Relaxed structures: Sn(100) on N-ended TaN(10−12) (tungsten carbide structure)

The metal film is strained to fit the substrate, and the learned potential PET-MAD placed it. DFT then relaxed the substrate's upper half and the film's two nearest planes, with the rest of the film rigid.

The strained film alone (48 Sn atoms), relaxed in r2SCAN+rVV10:
48
Lattice="6.5292 0 0 -2.6737 18.328 0 0 0 29.7297" pbc="T T F"
Sn -0.393 2.689 15.631
Sn 2.869 5.766 15.613
Sn -0.103 8.831 15.639
Sn 3.076 11.883 15.631
Sn 3.36 14.946 15.607
Sn 0.027 18 15.617
Sn 2.865 2.699 15.653
Sn -0.432 5.767 15.66
Sn 3 8.807 15.666
Sn -0.3 11.866 15.651
Sn -0.058 14.917 15.665
Sn 3.153 17.981 15.689
Sn 1.24 2.677 18.304
Sn 4.536 2.707 18.306
Sn 1.135 5.743 18.309
Sn 4.357 5.758 18.304
Sn 4.733 8.786 18.267
Sn 1.347 11.866 18.285
Sn 4.61 11.854 18.336
Sn -1.611 14.905 18.346
Sn 1.678 14.894 18.256
Sn -1.687 17.97 18.273
Sn 1.522 17.965 18.349
Sn 1.465 8.797 18.359
Sn 2.382 2.695 21.172
Sn 5.647 2.695 21.172
Sn 0.032 5.75 21.172
Sn 3.297 5.75 21.172
Sn -0.686 8.805 21.172
Sn 2.579 8.805 21.172
Sn 0.229 11.859 21.172
Sn 3.494 11.859 21.172
Sn -0.489 14.914 21.172
Sn 2.776 14.914 21.172
Sn 0.426 17.969 21.172
Sn 3.691 17.969 21.172
Sn 1.566 2.695 24.106
Sn 4.831 2.695 24.106
Sn 0.848 5.75 24.106
Sn 4.113 5.75 24.106
Sn 1.763 8.805 24.106
Sn 5.028 8.805 24.106
Sn 1.045 11.859 24.106
Sn 4.31 11.859 24.106
Sn -1.305 14.914 24.106
Sn 1.96 14.914 24.106
Sn -2.022 17.969 24.106
Sn 1.242 17.969 24.106

The substrate's slab alone (49 N and 49 Ta atoms), relaxed in r2SCAN+rVV10:
98
Lattice="6.5292 0 0 -2.6737 18.328 0 0 0 29.7297" pbc="T T F"
Ta 0.107 0.052 5.5
Ta 5.322 2.67 5.5
Ta 4.007 5.289 5.5
Ta 2.692 7.907 5.5
Ta 1.377 10.525 5.5
Ta 0.063 13.143 5.5
Ta -1.252 15.762 5.5
N 0.755 2.019 6.297
N -0.56 4.637 6.297
N 4.655 7.255 6.297
N 3.34 9.873 6.297
N 2.025 12.492 6.297
N 0.711 15.11 6.297
N -0.604 17.728 6.297
Ta 4.038 0.389 6.587
Ta 2.724 3.007 6.587
Ta 1.409 5.625 6.587
Ta 0.094 8.243 6.587
Ta -1.221 10.862 6.587
Ta 3.994 13.48 6.587
Ta 2.679 16.098 6.587
N 4.684 2.351 7.479
N 3.369 4.969 7.479
N 2.054 7.588 7.479
N 0.739 10.206 7.479
N -0.575 12.824 7.479
N -1.89 15.442 7.479
N 3.325 18.061 7.479
Ta 1.413 0.71 7.897
Ta 0.098 3.328 7.897
Ta 5.313 5.946 7.897
Ta 3.998 8.565 7.897
Ta 2.684 11.183 7.897
Ta 1.369 13.801 7.897
Ta 0.054 16.419 7.897
N 3.362 0.049 8.696
N 2.048 2.667 8.696
N 0.733 5.286 8.696
N -0.582 7.904 8.696
N 4.633 10.522 8.696
N 3.318 13.14 8.696
N 2.003 15.759 8.696
Ta 5.303 1.024 9.161
Ta 3.988 3.642 9.161
Ta 2.674 6.26 9.161
Ta 1.359 8.879 9.161
Ta 0.044 11.497 9.161
Ta -1.27 14.115 9.161
Ta 3.944 16.733 9.161
N 0.714 0.358 10.014
N 5.928 2.977 10.014
N 4.614 5.595 10.014
N 3.299 8.213 10.014
N 1.984 10.831 10.014
N 0.669 13.45 10.014
N -0.645 16.068 10.014
Ta 2.658 1.335 10.378
Ta 1.343 3.953 10.378
Ta 0.028 6.572 10.378
Ta -1.286 9.19 10.378
Ta 3.928 11.808 10.378
Ta 2.613 14.427 10.378
Ta 1.299 17.045 10.378
N 4.598 0.67 11.142
N 3.283 3.288 11.142
N 1.968 5.907 11.142
N 0.653 8.525 11.142
N -0.661 11.143 11.142
N -1.976 13.761 11.142
N 3.238 16.38 11.142
Ta 0.067 1.674 11.766
Ta 5.282 4.292 11.766
Ta 3.967 6.91 11.766
Ta 2.652 9.528 11.766
Ta 1.337 12.147 11.766
Ta 0.023 14.765 11.766
Ta -1.292 17.383 11.766
N 1.99 1.001 12.373
N 0.676 3.619 12.373
N -0.639 6.237 12.373
N 4.575 8.856 12.373
N 3.261 11.474 12.373
N 1.946 14.092 12.373
N 0.631 16.71 12.373
Ta 3.859 1.939 12.884
Ta 2.544 4.558 12.884
Ta 1.229 7.176 12.884
Ta -0.085 9.794 12.884
Ta -1.4 12.412 12.884
Ta 3.815 15.031 12.884
Ta 2.5 17.649 12.884
N 5.385 1.066 13.645
N 4.07 3.685 13.645
N 2.756 6.303 13.645
N 1.441 8.921 13.645
N 0.126 11.54 13.645
N -1.188 14.158 13.645
N 4.026 16.776 13.645

The strained film alone (48 Sn atoms), relaxed in r2SCAN+rVV10:
48
Lattice="6.5292 0 0 -2.6737 18.328 0 0 0 29.7297" pbc="T T F"
Sn 1.151 2.701 16.206
Sn 4.415 2.701 16.206
Sn 1.193 5.765 16.203
Sn 4.458 5.765 16.203
Sn 1.348 8.81 16.206
Sn 4.612 8.81 16.206
Sn 1.39 11.874 16.203
Sn 4.655 11.874 16.203
Sn -1.72 14.919 16.206
Sn 1.545 14.919 16.206
Sn -1.677 17.983 16.203
Sn 1.587 17.983 16.203
Sn -0.381 2.691 18.866
Sn 2.884 2.691 18.866
Sn -0.528 5.751 18.863
Sn 2.737 5.751 18.863
Sn -0.184 8.8 18.866
Sn 3.081 8.8 18.866
Sn -0.331 11.86 18.863
Sn 2.934 11.86 18.863
Sn 0.013 14.91 18.866
Sn 3.278 14.91 18.866
Sn -0.134 17.97 18.863
Sn 3.131 17.97 18.863
Sn 0.72 2.698 21.755
Sn 3.985 2.698 21.755
Sn 1.635 5.752 21.755
Sn 4.9 5.752 21.755
Sn 0.917 8.807 21.755
Sn 4.182 8.807 21.755
Sn -1.432 11.862 21.755
Sn 1.832 11.862 21.755
Sn -2.15 14.916 21.755
Sn 1.114 14.916 21.755
Sn -1.235 17.971 21.755
Sn 2.029 17.971 21.755
Sn -0.096 2.698 24.689
Sn 3.169 2.698 24.689
Sn -0.813 5.752 24.689
Sn 2.451 5.752 24.689
Sn 0.101 8.807 24.689
Sn 3.366 8.807 24.689
Sn -0.616 11.862 24.689
Sn 2.648 11.862 24.689
Sn 0.298 14.916 24.689
Sn 3.563 14.916 24.689
Sn -0.419 17.971 24.689
Sn 2.845 17.971 24.689
